Relaxed structures: Ti4NbGe3

Films of Ti4NbGe3 were cut with (100) or (101) faces. Each has the bulk's composition, and bare surfaces. Indices refer to the conventional cell of the ordered crystal (I4/mcm). The in-plane lattice was held at the bulk's, and all atoms relaxed.

Ti4NbGe3 (I4/mcm), relaxed in PBEsol:
{"group": "I4/mcm", "cell": {"a": 9.973, "c": 5.066}, "sites": [["Ge", "4a", 0, 0, 0.25], ["Ge", "8h", 0.1664, 0.3336, 0.5], ["Nb", "4b", 0, 0.5, 0.25], ["Ti", "16k", 0.076, 0.2207, 0]]}

The (100) surface of Ti4NbGe3 (I4/mcm), 10.0 Å film, relaxed in r2SCAN:
32
Lattice="10.0305 0 0 0 5.128 0 0 0 22.3878" pbc="T T F"
Ti 5.678 0 6.669
Ti 4.352 2.564 6.669
Ge 8.168 0 7.071
Ge 1.863 2.564 7.071
Ti 2.85 0 7.807
Ti 7.181 2.564 7.807
Nb 0 1.282 8.535
Nb 0 3.846 8.535
Ge 5.015 1.282 8.807
Ge 5.015 3.846 8.807
Ti 7.192 0 9.566
Ti 2.838 2.564 9.566
Ge 1.655 0 10.233
Ge 8.376 2.564 10.233
Ti 4.244 0 10.993
Ti 5.787 2.564 10.993
Ti 9.259 0 11.395
Ti 0.772 2.564 11.395
Ge 6.67 0 12.155
Ge 3.36 2.564 12.155
Ti 2.177 0 12.822
Ti 7.854 2.564 12.822
Ge 0 1.282 13.581
Ge 0 3.846 13.581
Nb 5.015 1.282 13.853
Nb 5.015 3.846 13.853
Ti 7.865 0 14.581
Ti 2.166 2.564 14.581
Ge 3.152 0 15.316
Ge 6.878 2.564 15.316
Ti 0.663 0 15.719
Ti 9.368 2.564 15.719

The (100) surface of Ti4NbGe3 (I4/mcm), 10.0 Å film, relaxed in PBEsol:
32
Lattice="9.9723 0 0 0 5.0663 0 0 0 22.3878" pbc="T T F"
Ti 5.625 0 6.685
Ti 4.347 2.533 6.685
Ge 8.109 0 7.095
Ge 1.864 2.533 7.095
Ti 2.829 0 7.83
Ti 7.143 2.533 7.83
Nb 0 1.267 8.551
Nb 0 3.8 8.551
Ge 4.986 1.267 8.819
Ge 4.986 3.8 8.819
Ti 7.151 0 9.576
Ti 2.821 2.533 9.576
Ge 1.65 0 10.243
Ge 8.322 2.533 10.243
Ti 4.224 0 10.989
Ti 5.748 2.533 10.989
Ti 9.21 0 11.398
Ti 0.762 2.533 11.398
Ge 6.636 0 12.145
Ge 3.336 2.533 12.145
Ti 2.165 0 12.812
Ti 7.807 2.533 12.812
Ge 0 1.267 13.568
Ge 0 3.8 13.568
Nb 4.986 1.267 13.837
Nb 4.986 3.8 13.837
Ti 7.816 0 14.558
Ti 2.157 2.533 14.558
Ge 3.123 0 15.293
Ge 6.85 2.533 15.293
Ti 0.639 0 15.703
Ti 9.334 2.533 15.703

The (101) surface of Ti4NbGe3 (I4/mcm), 11.3 Å film, relaxed in r2SCAN:
40
Lattice="7.5418 -0.005 0 -0.8667 7.4919 0 0 0 23.6049" pbc="T T F"
Ti 5.614 5.364 6.756
Ge 7.074 0.349 7.045
Ge 3.308 1.503 7.05
Nb 3.109 4.096 7.223
Ti 1.062 6.795 7.296
Ti 5.678 2.628 7.477
Ge 0.237 4.274 7.631
Ti 3.82 7.031 8.121
Ti 1.099 1.935 8.56
Ge 4.703 4.762 9.224
Ti 6.78 6.404 9.397
Ge 6.272 1.138 9.507
Nb 2.085 4.901 9.452
Ti 3.831 2.288 9.691
Ge 2.466 0.039 9.956
Ti 6.818 3.641 10.306
Ti 4.004 6.939 11.028
Ge 1.623 3.051 11.392
Ti 0.265 0.78 11.679
Ge 5.408 1.941 11.802
Nb 1.17 5.652 11.802
Ti 3.975 4.191 11.926
Ge 6.077 5.8 12.213
Ti 2.992 1.122 12.577
Ti 6.935 3.536 13.299
Ge 2.988 6.294 13.649
Ti 5.932 0.414 13.914
Ge 4.511 2.708 14.098
Ti 2.143 3.819 14.208
Nb 0.32 6.476 14.153
Ge 0.749 1.568 14.381
Ti 5.027 5.152 15.045
Ti 3.104 0.951 15.484
Ge -0.093 4.567 15.974
Ti 6.059 2.288 16.128
Ti 2.318 5.675 16.309
Nb -0.598 7.4 16.381
Ge 3.636 3.414 16.56
Ge 4.346 7.297 16.555
Ti 1.243 2.542 16.849

The (101) surface of Ti4NbGe3 (I4/mcm), 11.3 Å film, relaxed in PBEsol:
40
Lattice="7.4927 -0.0001 0 -0.8563 7.4436 0 0 0 23.6049" pbc="T T F"
Ti 5.552 5.339 6.816
Ge 7.023 0.367 7.091
Ge 3.265 1.493 7.102
Nb 3.063 4.073 7.297
Ti 1.048 6.737 7.348
Ti 5.614 2.631 7.517
Ge 0.214 4.248 7.687
Ti 3.795 7.001 8.166
Ti 1.082 1.937 8.607
Ge 4.672 4.751 9.268
Ti 6.736 6.385 9.419
Ge 6.228 1.146 9.522
Nb 2.06 4.886 9.485
Ti 3.811 2.291 9.715
Ge 2.447 0.064 9.972
Ti 6.775 3.623 10.321
Ti 3.98 6.914 11.036
Ge 1.612 3.03 11.409
Ti 0.262 0.778 11.674
Ge 5.38 1.939 11.802
Nb 1.172 5.623 11.802
Ti 3.955 4.166 11.931
Ge 6.038 5.764 12.196
Ti 2.99 1.117 12.569
Ti 6.894 3.517 13.284
Ge 2.996 6.255 13.632
Ti 5.908 0.42 13.89
Ge 4.495 2.691 14.082
Nb 0.338 6.422 14.12
Ti 2.149 3.794 14.186
Ge 0.761 1.557 14.337
Ti 5.013 5.113 14.998
Ti 3.097 0.943 15.439
Ge -0.085 4.515 15.918
Ti 6.04 2.25 16.088
Ti 2.293 5.628 16.257
Nb -0.585 7.325 16.308
Ge 3.631 3.392 16.514
Ge 4.322 7.23 16.503
Ti 1.245 2.499 16.789
